Relaxed structures from a DFT study of Pt on Si's site at the 90° Shockley partial in Si (Fd-3m)

They can include metastable forms and reference structures, such as a clean host or a free molecule. Learned potentials proposed many of the starting structures, and made any amorphous part.

The defect in the dipole's cell (PtSi575, charge -2), relaxed in r2SCAN:
576
Lattice="18.8602 -18.9094 0.0129 21.0645 18.9094 -0.0214 0 0 15.3992" pbc="T T T"
Si 19.631 -16.152 0.019
Si 21.82 -15.349 0.02
Si 15.05 -13.03 0.013
Si 21.735 -12.99 0.014
Si 17.272 -12.22 0.016
Si 23.921 -12.157 0.011
Si 10.546 -9.88 0.018
Si 17.257 -9.852 0.012
Si 23.906 -9.814 0.007
Si 19.484 -9.058 0.01
Si 19.527 -6.696 0.009
Si 8.26 -5.884 0.011
Si 15.072 -5.904 0.005
Si 21.758 -5.9 0.005
Si 28.361 -5.901 0.017
Si 34.83 -3.674 0.004
Si 15.175 -3.537 0.003
Si 21.877 -3.54 0.003
Si 28.447 -3.55 0.024
Si 3.679 -2.755 0.022
Si 17.45 -2.762 0.003
Si 17.748 -0.412 0.01
Si 1.079 0.394 0.033
Si 33.959 2.634 -0.008
Si 20.262 2.742 0.004
Si 7.337 2.792 0.002
Si 13.743 2.892 0.015
Si 22.511 3.539 0.004
Si 29.288 3.491 0.043
Si 36.172 3.508 0.002
Si 15.953 3.601 0.005
Si 16.014 5.937 0.008
Si 22.617 5.899 0.003
Si 29.329 5.866 0.044
Si 31.592 6.627 0
Si 18.227 6.702 0.002
Si 24.861 6.679 0.007
Si 18.25 9.047 0.005
Si 24.891 9.046 0.004
Si 13.848 9.833 0.022
Si 20.457 9.845 -0.001
Si 27.125 9.835 0.016
Si 20.423 12.2 -0.001
Si 27.101 12.209 0.003
Si 16.033 12.914 0.001
Si 22.631 12.995 -0.003
Si 22.537 15.353 -0.005
Si 18.113 16.125 -0.005
Si 3.345 -0.396 0.083
Si 7.63 0.428 0.072
Si 13.825 12.167 0.052
Si 30.646 -2.746 0.155
Si 13.35 0.609 0.262
Si 31.253 -0.479 0.661
Si 11.136 0.615 1.255
Si 33.38 -0.623 1.736
Si 11.724 -3.429 1.806
Si 10.576 2.867 1.759
Si 16.305 -16.159 1.935
Si 18.507 -15.354 1.944
Si 18.413 -12.997 1.937
Si 25.023 -12.957 1.922
Si 13.883 -12.273 1.936
Si 20.622 -12.202 1.936
Si 13.889 -9.878 1.929
Si 20.598 -9.844 1.932
Si 27.191 -9.813 1.904
Si 16.129 -9.072 1.938
Si 29.408 -9.085 1.923
Si 9.429 -9.045 1.944
Si 22.807 -9.04 1.932
Si 29.411 -6.764 1.927
Si 16.171 -6.694 1.94
Si 22.846 -6.689 1.929
Si 9.436 -6.641 1.932
Si 18.419 -5.912 1.935
Si 25.062 -5.901 1.921
Si 11.689 -5.829 1.869
Si 18.531 -3.547 1.937
Si 25.167 -3.548 1.921
Si 33.774 -2.914 1.944
Si 20.785 -2.754 1.924
Si 27.385 -2.772 1.944
Si 14.062 -2.706 1.907
Si 21.065 -0.403 1.908
Si 27.663 -0.415 1.875
Si 23.341 0.387 1.854
Si 37.706 0.391 1.914
Si 23.618 2.74 1.921
Si 4.071 2.762 1.935
Si 16.967 2.75 1.934
Si 32.711 3.351 1.916
Si 19.193 3.539 1.931
Si 25.904 3.491 1.918
Si 6.223 3.61 1.905
Si 12.71 3.728 1.92
Si 32.709 5.773 1.918
Si 19.298 5.894 1.928
Si 25.984 5.871 1.924
Si 12.733 6.036 1.929
Si 14.948 6.738 1.932
Si 21.521 6.694 1.927
Si 8.341 6.773 1.86
Si 14.953 9.066 1.942
Si 21.556 9.054 1.927
Si 17.159 9.831 1.934
Si 23.78 9.847 1.926
Si 17.125 12.169 1.937
Si 23.755 12.212 1.925
Si 19.312 12.982 1.926
Si 25.978 13.014 1.928
Si 19.217 15.333 1.919
Si 21.4 16.142 1.92
Si 21.078 18.501 1.93
Si 31.6 -5.988 2.015
Si 4.834 -3.53 1.95
Si 7.059 -2.705 1.958
Si 14.533 -0.377 2.007
Si 4.478 0.416 2.003
Si 16.751 0.395 1.957
Si 30.359 2.642 2.002
Si 28.237 6.661 1.975
Si 28.255 9.049 1.95
Si 31.584 -3.659 2.074
Si 6.791 -0.338 2.107
Si 29.865 0.327 2.338
Si 11.236 -0.343 3.463
Si 34.298 0.327 3.708
Si 9.466 3.685 3.694
Si 26.092 -9.063 3.837
Si 12.775 -9.041 3.846
Si 26.103 -6.735 3.846
Si 12.795 -6.639 3.825
Si 28.318 -6.028 3.849
Si 21.865 -3.549 3.847
Si 24.093 -2.756 3.841
Si 10.663 -2.651 3.754
Si 24.316 -0.401 3.818
Si 36.594 -0.419 3.806
Si 26.538 0.367 3.762
Si 33.977 2.691 3.823
Si 13.684 2.78 3.826
Si 22.518 3.537 3.843
Si 36.2 3.52 3.836
Si 22.626 5.902 3.847
Si 9.448 6.01 3.762
Si 24.871 6.687 3.843
Si 11.641 6.775 3.85
Si 24.908 9.063 3.847
Si 20.416 12.19 3.85
Si 22.621 12.986 3.848
Si 22.522 15.343 3.844
Si 18.117 16.139 3.846
Si 19.637 -16.148 3.869
Si 21.824 -15.344 3.871
Si 15.057 -13.022 3.858
Si 21.729 -12.993 3.862
Si 17.28 -12.221 3.862
Si 23.922 -12.193 3.856
Si 10.546 -9.88 3.863
Si 17.262 -9.856 3.858
Si 23.893 -9.849 3.854
Si 19.487 -9.064 3.857
Si 19.528 -6.703 3.855
Si 15.058 -5.877 3.863
Si 21.753 -5.905 3.852
Si 8.324 -5.803 3.866
Si 28.345 -3.719 3.857
Si 34.832 -3.631 3.888
Si 15.135 -3.499 3.868
Si 8.313 -3.388 3.855
Si 3.656 -2.762 3.866
Si 17.43 -2.748 3.863
Si 3.333 -0.402 3.873
Si 17.729 -0.398 3.917
Si 1.1 0.403 3.851
Si 13.434 0.421 3.9
Si 20.001 0.39 3.864
Si 20.27 2.741 3.853
Si 26.99 2.701 3.873
Si 7.292 2.894 3.857
Si 15.901 3.548 3.854
Si 29.348 5.824 3.915
Si 15.992 5.9 3.856
Si 31.604 6.624 3.852
Si 18.21 6.676 3.853
Si 18.241 9.024 3.853
Si 11.64 9.096 3.855
Si 13.858 9.819 3.875
Si 20.447 9.834 3.852
Si 27.143 9.879 3.861
Si 13.843 12.142 3.901
Si 27.143 12.265 3.852
Si 16.03 12.94 3.869
Si 30.478 -2.852 4.017
Si 29.327 3.424 3.961
Si 7.703 0.604 4.124
Si 29.899 -0.605 4.545
Si 9.908 0.607 5.123
Si 27.692 -0.607 5.534
Si 10.443 2.852 5.627
Si 11.715 -3.439 5.739
Si 33.431 -0.434 5.725
Si 37.71 0.391 5.724
Si 8.354 6.751 5.713
Si 16.29 -16.162 5.792
Si 18.498 -15.362 5.796
Si 18.406 -13.003 5.792
Si 25.02 -12.943 5.796
Si 13.934 -12.218 5.785
Si 20.616 -12.211 5.789
Si 20.587 -9.855 5.786
Si 13.913 -9.841 5.772
Si 27.196 -9.825 5.758
Si 9.429 -9.052 5.79
Si 16.149 -9.056 5.782
Si 22.796 -9.06 5.779
Si 29.402 -9.061 5.791
Si 16.185 -6.688 5.778
Si 22.824 -6.714 5.78
Si 29.403 -6.738 5.798
Si 9.435 -6.65 5.787
Si 31.609 -5.999 5.838
Si 18.43 -5.91 5.78
Si 25.034 -5.941 5.773
Si 11.684 -5.837 5.764
Si 18.542 -3.551 5.777
Si 25.101 -3.605 5.775
Si 4.818 -3.542 5.783
Si 27.309 -2.892 5.764
Si 20.793 -2.755 5.775
Si 33.714 -2.802 5.784
Si 7.03 -2.707 5.772
Si 14.024 -2.701 5.817
Si 21.068 -0.405 5.783
Si 4.317 0.409 5.825
Si 16.596 0.401 5.844
Si 23.303 0.402 5.76
Si 16.952 2.744 5.782
Si 4.073 2.773 5.785
Si 23.598 2.752 5.775
Si 19.187 3.528 5.774
Si 25.872 3.527 5.772
Si 32.855 3.495 5.787
Si 6.231 3.631 5.801
Si 12.657 3.582 5.753
Si 12.702 5.928 5.76
Si 19.296 5.886 5.775
Si 25.969 5.895 5.776
Si 32.777 5.87 5.776
Si 14.916 6.69 5.781
Si 21.52 6.685 5.772
Si 28.223 6.673 5.805
Si 14.939 9.029 5.794
Si 21.555 9.045 5.774
Si 28.253 9.057 5.786
Si 17.149 9.803 5.778
Si 23.778 9.836 5.772
Si 17.128 12.143 5.776
Si 23.751 12.201 5.77
Si 19.31 12.982 5.774
Si 25.969 13.006 5.773
Si 19.223 15.34 5.771
Si 21.409 16.145 5.772
Si 21.111 18.509 5.756
Si 31.583 -3.675 5.889
Si 6.527 -0.372 5.885
Si 14.271 -0.339 5.946
Si 30.626 2.679 5.881
Si 31.243 0.369 6.168
Si 9.815 -0.374 7.309
Si 26.747 0.337 7.529
Si 10.413 -2.683 7.596
Si 24.441 -0.404 7.633
Si 34.509 0.356 7.63
Si 9.462 3.677 7.587
Si 9.44 6 7.64
Si 19.631 -16.152 7.725
Si 21.82 -15.35 7.722
Si 15.061 -13.009 7.72
Si 21.733 -12.992 7.716
Si 17.283 -12.211 7.72
Si 23.918 -12.161 7.713
Si 10.547 -9.874 7.719
Si 17.26 -9.845 7.714
Si 23.9 -9.819 7.708
Si 12.784 -9.062 7.7
Si 19.486 -9.057 7.712
Si 26.108 -9.035 7.684
Si 12.817 -6.675 7.676
Si 19.525 -6.696 7.711
Si 26.136 -6.695 7.698
Si 8.261 -5.884 7.711
Si 15.074 -5.903 7.706
Si 21.753 -5.903 7.707
Si 28.349 -5.927 7.72
Si 28.397 -3.581 7.725
Si 34.816 -3.642 7.684
Si 8.188 -3.51 7.7
Si 15.176 -3.536 7.704
Si 21.864 -3.544 7.707
Si 3.681 -2.752 7.724
Si 17.451 -2.762 7.704
Si 24.098 -2.751 7.698
Si 17.748 -0.412 7.712
Si 36.723 -0.416 7.675
Si 1.084 0.396 7.742
Si 19.989 0.39 7.695
Si 20.258 2.74 7.702
Si 27.014 2.698 7.661
Si 33.999 2.693 7.725
Si 7.337 2.792 7.702
Si 13.742 2.891 7.715
Si 29.325 3.442 7.736
Si 22.504 3.539 7.699
Si 36.211 3.534 7.713
Si 15.952 3.6 7.705
Si 29.35 5.837 7.715
Si 16.014 5.935 7.708
Si 22.615 5.899 7.701
Si 31.605 6.632 7.703
Si 11.645 6.741 7.681
Si 18.228 6.697 7.701
Si 24.857 6.681 7.702
Si 18.252 9.04 7.702
Si 24.89 9.048 7.701
Si 11.644 9.064 7.689
Si 13.853 9.82 7.719
Si 20.457 9.844 7.699
Si 27.123 9.841 7.709
Si 13.833 12.151 7.749
Si 20.425 12.2 7.698
Si 27.101 12.213 7.699
Si 16.028 12.931 7.688
Si 22.632 12.995 7.697
Si 22.54 15.354 7.697
Si 18.11 16.128 7.692
Si 3.349 -0.394 7.787
Si 7.631 0.429 7.772
Si 30.614 -2.857 7.854
Si 13.352 0.608 7.962
Si 31.148 -0.607 8.343
Si 11.137 0.614 8.954
Si 33.335 -0.619 9.395
Si 11.724 -3.429 9.506
Si 10.576 2.866 9.459
Si 18.412 -12.998 9.644
Si 25.022 -12.957 9.623
Si 13.883 -12.273 9.645
Si 20.62 -12.203 9.639
Si 13.888 -9.877 9.633
Si 20.597 -9.846 9.634
Si 27.189 -9.816 9.606
Si 16.128 -9.073 9.641
Si 29.407 -9.09 9.625
Si 9.43 -9.047 9.645
Si 22.806 -9.042 9.634
Si 29.408 -6.77 9.633
Si 16.17 -6.695 9.642
Si 22.844 -6.691 9.631
Si 9.437 -6.642 9.631
Si 18.418 -5.913 9.638
Si 25.059 -5.903 9.623
Si 11.689 -5.83 9.57
Si 25.16 -3.551 9.624
Si 18.529 -3.548 9.641
Si 33.759 -2.913 9.626
Si 20.783 -2.755 9.631
Si 14.063 -2.707 9.608
Si 21.06 -0.403 9.617
Si 27.603 -0.418 9.555
Si 23.332 0.388 9.572
Si 37.695 0.388 9.635
Si 23.613 2.74 9.611
Si 4.072 2.762 9.636
Si 16.966 2.75 9.635
Si 32.71 3.357 9.647
Si 19.193 3.537 9.631
Si 25.897 3.495 9.605
Si 6.223 3.609 9.606
Si 12.71 3.727 9.62
Si 32.707 5.778 9.63
Si 19.298 5.892 9.628
Si 25.981 5.873 9.615
Si 12.733 6.035 9.629
Si 14.948 6.736 9.634
Si 21.521 6.692 9.626
Si 28.237 6.652 9.648
Si 8.34 6.771 9.561
Si 28.257 9.043 9.629
Si 14.953 9.064 9.645
Si 21.556 9.052 9.626
Si 17.158 9.83 9.624
Si 23.78 9.846 9.625
Si 17.125 12.168 9.621
Si 23.756 12.211 9.625
Si 19.311 12.982 9.623
Si 25.978 13.013 9.627
Si 19.215 15.334 9.618
Si 21.398 16.141 9.618
Si 21.073 18.499 9.633
Si 16.303 -16.161 9.657
Si 18.506 -15.355 9.651
Si 31.606 -6.02 9.711
Si 4.835 -3.531 9.651
Si 27.376 -2.776 9.653
Si 7.06 -2.705 9.658
Si 14.534 -0.378 9.709
Si 4.481 0.416 9.705
Si 16.753 0.395 9.66
Si 30.346 2.662 9.726
Si 31.588 -3.701 9.784
Si 6.794 -0.338 9.808
Si 29.787 0.351 9.949
Si 11.236 -0.344 11.163
Si 9.466 3.684 11.394
Si 26.098 -9.054 11.538
Si 26.117 -6.722 11.547
Si 12.794 -6.642 11.526
Si 24.101 -2.753 11.549
Si 10.663 -2.651 11.454
Si 24.339 -0.399 11.528
Si 36.538 -0.431 11.502
Si 34.197 0.266 11.46
Si 26.569 0.37 11.488
Si 13.684 2.78 11.526
Si 22.521 3.537 11.542
Si 36.16 3.492 11.548
Si 22.628 5.901 11.546
Si 9.448 6.009 11.463
Si 24.873 6.685 11.542
Si 18.239 9.028 11.549
Si 24.908 9.061 11.545
Si 20.414 12.189 11.549
Si 27.144 12.257 11.547
Si 22.62 12.984 11.547
Si 22.519 15.341 11.543
Si 18.112 16.136 11.541
Si 19.638 -16.15 11.573
Si 21.825 -15.343 11.572
Si 15.04 -13.044 11.567
Si 21.731 -12.991 11.564
Si 17.266 -12.233 11.566
Si 23.924 -12.189 11.557
Si 10.543 -9.887 11.566
Si 17.256 -9.865 11.561
Si 23.898 -9.843 11.555
Si 19.483 -9.068 11.559
Si 12.771 -9.045 11.55
Si 19.528 -6.706 11.557
Si 28.331 -6.001 11.551
Si 15.056 -5.878 11.564
Si 21.755 -5.905 11.555
Si 8.324 -5.806 11.565
Si 28.393 -3.685 11.558
Si 34.836 -3.654 11.566
Si 15.134 -3.5 11.57
Si 21.871 -3.549 11.552
Si 8.313 -3.39 11.555
Si 3.655 -2.765 11.566
Si 17.429 -2.749 11.566
Si 3.332 -0.405 11.572
Si 17.73 -0.399 11.621
Si 1.099 0.401 11.552
Si 13.434 0.422 11.6
Si 20.003 0.39 11.573
Si 33.929 2.643 11.563
Si 20.273 2.742 11.553
Si 26.971 2.716 11.558
Si 7.293 2.893 11.557
Si 15.901 3.549 11.556
Si 29.328 5.842 11.595
Si 15.992 5.902 11.558
Si 31.592 6.616 11.562
Si 18.209 6.679 11.551
Si 11.641 6.774 11.55
Si 11.639 9.094 11.557
Si 13.856 9.819 11.578
Si 20.446 9.833 11.551
Si 27.147 9.867 11.553
Si 13.84 12.142 11.614
Si 16.03 12.925 11.551
Si 30.527 -2.795 11.693
Si 29.277 3.464 11.673
Si 7.705 0.603 11.824
Si 30.105 -0.482 12.142
Si 9.908 0.607 12.824
Si 27.846 -0.57 13.206
Si 10.444 2.851 13.327
Si 11.714 -3.44 13.439
Si 37.688 0.378 13.412
Si 8.354 6.752 13.412
Si 21.096 18.506 13.447
Si 16.279 -16.173 13.492
Si 18.488 -15.367 13.494
Si 18.404 -13.007 13.491
Si 25.021 -12.942 13.495
Si 13.897 -12.249 13.488
Si 20.614 -12.21 13.489
Si 13.9 -9.864 13.472
Si 20.591 -9.853 13.486
Si 27.197 -9.823 13.457
Si 9.427 -9.054 13.491
Si 16.137 -9.067 13.482
Si 22.801 -9.053 13.479
Si 29.401 -9.057 13.49
Si 9.434 -6.652 13.487
Si 16.181 -6.696 13.478
Si 22.838 -6.704 13.479
Si 29.405 -6.734 13.498
Si 31.599 -5.971 13.541
Si 18.427 -5.914 13.48
Si 25.051 -5.92 13.472
Si 11.682 -5.838 13.464
Si 18.543 -3.554 13.478
Si 25.145 -3.58 13.473
Si 4.818 -3.549 13.482
Si 33.763 -2.87 13.485
Si 20.795 -2.755 13.477
Si 27.361 -2.843 13.462
Si 7.029 -2.709 13.471
Si 14.023 -2.701 13.517
Si 33.297 -0.58 13.458
Si 21.083 -0.405 13.488
Si 4.317 0.408 13.524
Si 16.594 0.402 13.544
Si 23.326 0.399 13.47
Si 16.955 2.745 13.483
Si 4.075 2.773 13.484
Si 23.6 2.752 13.476
Si 32.726 3.397 13.496
Si 19.19 3.532 13.475
Si 25.869 3.528 13.476
Si 6.231 3.631 13.5
Si 12.657 3.583 13.453
Si 32.74 5.802 13.48
Si 12.702 5.928 13.461
Si 19.296 5.891 13.476
Si 25.968 5.895 13.477
Si 14.915 6.694 13.483
Si 21.523 6.684 13.472
Si 28.22 6.677 13.508
Si 14.936 9.033 13.498
Si 21.556 9.045 13.473
Si 28.25 9.056 13.485
Si 17.148 9.806 13.476
Si 23.78 9.834 13.472
Si 17.124 12.144 13.474
Si 23.75 12.199 13.469
Si 19.308 12.979 13.472
Si 25.971 12.997 13.471
Si 19.217 15.335 13.469
Si 21.402 16.143 13.469
Si 31.591 -3.645 13.591
Si 6.526 -0.374 13.583
Si 14.27 -0.339 13.646
Si 30.434 2.605 13.588
Pt 31.244 0.441 13.895
Si 9.814 -0.374 15.009
Si 26.837 0.34 15.216
Si 10.411 -2.683 15.296
Si 24.5 -0.401 15.332
Si 34.476 0.296 15.291
Si 9.462 3.677 15.286
Si 9.44 6.001 15.339
Si 12.78 -9.064 15.397
Si 26.113 -9.025 15.382
Si 12.816 -6.676 15.375
Si 26.15 -6.681 15.396
Si 8.187 -3.511 15.399
Si 24.116 -2.743 15.391
Si 36.709 -0.423 15.366
Si 19.989 0.391 15.391
Si 27.012 2.709 15.373
Si 11.644 6.743 15.38
Si 11.644 9.066 15.387
